Relaxed structures: I4/mmm Ca4Sb2O(001) on Pm-3m CsPbF3(100)

1 cell of Ca4Sb2O(001) on 1 of CsPbF3(100), with [100] along [010]; the film is strained by +2.6% and +2.6% in the plane and −1.2% along its normal. The learned potential PET-MAD placed the film on the substrate, for up to three pairs of terminations. DFT then relaxed up to 6 Å on each side of the interface, with the rest of the substrate held and the rest of the film rigid, and the same atoms of each slab alone.

The interface (12 Ca, 4 Cs, 12 F, 3 O, 4 Pb and 6 Sb atoms), relaxed in r2SCAN+rVV10:
41
Lattice="4.8015 0 0 0 4.8015 0 0 0 53.76" pbc="T T F"
Pb 2.391 2.399 6.716
F 2.389 0.003 7.125
F 4.801 2.4 7.125
F 2.397 2.399 8.924
Cs 4.796 4.801 9.064
F 2.401 0 11.414
F 0 2.401 11.414
Pb 2.401 2.401 11.414
Cs 0 0 13.815
F 2.401 2.401 13.815
F 2.401 0 16.215
F 0 2.401 16.215
Pb 2.401 2.401 16.215
Cs 0 0 18.616
F 2.401 2.401 18.616
F 2.382 0.01 20.645
F 0.136 2.383 20.595
Pb 2.425 2.393 20.942
Cs 0.052 4.774 22.795
F 1.755 2.331 23.514
Ca 1.861 2.321 25.785
Sb 4.202 4.713 26.253
O 1.826 2.313 28.468
Ca 4.229 2.312 28.466
Ca 1.824 4.713 28.466
Sb 4.229 4.713 30.683
Ca 1.828 2.312 31.089
Ca 4.229 4.713 33.855
Sb 1.828 2.311 34.26
Ca 4.23 2.312 36.484
Ca 1.828 4.711 36.486
O 4.229 4.712 36.485
Sb 1.828 2.312 38.71
Ca 4.229 4.713 39.117
Ca 1.828 2.312 41.882
Sb 4.229 4.712 42.288
Ca 4.228 2.31 44.505
Ca 1.827 4.712 44.504
O 1.827 2.31 44.556
Sb 4.226 4.712 46.74
Ca 1.828 2.312 46.971

The strained slab of I4/mmm Ca4Sb2O(001) alone (12 Ca, 3 O and 6 Sb atoms), relaxed in r2SCAN+rVV10:
21
Lattice="4.8015 0 0 0 4.8015 0 0 0 34.56" pbc="T T F"
Ca 1.869 2.294 6.786
Sb 4.265 4.696 7.018
O 1.869 2.296 9.202
Ca 4.268 2.296 9.259
Ca 1.87 4.696 9.259
Sb 4.271 4.698 11.486
Ca 1.869 2.297 11.893
Ca 4.27 4.698 14.658
Sb 1.87 2.297 15.064
Ca 4.271 2.297 17.288
Ca 1.869 4.697 17.29
O 4.27 4.698 17.288
Sb 1.87 2.297 19.514
Ca 4.27 4.698 19.92
Ca 1.87 2.297 22.686
Sb 4.271 4.697 23.091
Ca 4.27 2.295 25.309
Ca 1.869 4.697 25.307
O 1.869 2.295 25.36
Sb 4.268 4.698 27.543
Ca 1.87 2.297 27.774

The interface (12 Ca, 4 Cs, 12 F, 3 O, 4 Pb and 6 Sb atoms), relaxed in r2SCAN+rVV10:
41
Lattice="4.8015 0 0 0 4.8015 0 0 0 53.76" pbc="T T F"
F 2.376 2.401 6.578
Cs 0.022 0.003 6.742
F 2.346 0.023 8.769
F 0.057 2.371 8.764
Pb 2.434 2.416 8.877
Cs 0 0 11.418
F 2.401 2.401 11.418
F 2.401 0 13.819
F 0 2.401 13.819
Pb 2.401 2.401 13.819
Cs 0 0 16.22
F 2.401 2.401 16.22
F 2.401 0 18.62
F 0 2.401 18.62
Pb 2.401 2.401 18.62
Cs 4.778 0.081 20.914
F 2.432 1.972 21.039
F 0.159 2.503 22.744
Pb 2.401 2.525 23.358
F 3.054 0.241 23.915
Ca 3.596 0.118 26.041
Sb 1.168 2.506 26.437
Ca 1.185 0.103 28.664
O 3.585 0.105 28.672
Ca 3.579 2.505 28.666
Sb 1.183 2.504 30.874
Ca 3.583 0.103 31.281
Ca 1.183 2.504 34.046
Sb 3.584 0.103 34.452
Ca 1.184 0.103 36.676
O 1.183 2.504 36.677
Ca 3.583 2.503 36.678
Sb 3.584 0.103 38.902
Ca 1.182 2.504 39.309
Ca 3.584 0.103 42.074
Sb 1.183 2.503 42.48
Ca 1.182 0.101 44.697
O 3.583 0.101 44.748
Ca 3.583 2.503 44.696
Sb 1.18 2.504 46.932
Ca 3.584 0.103 47.163
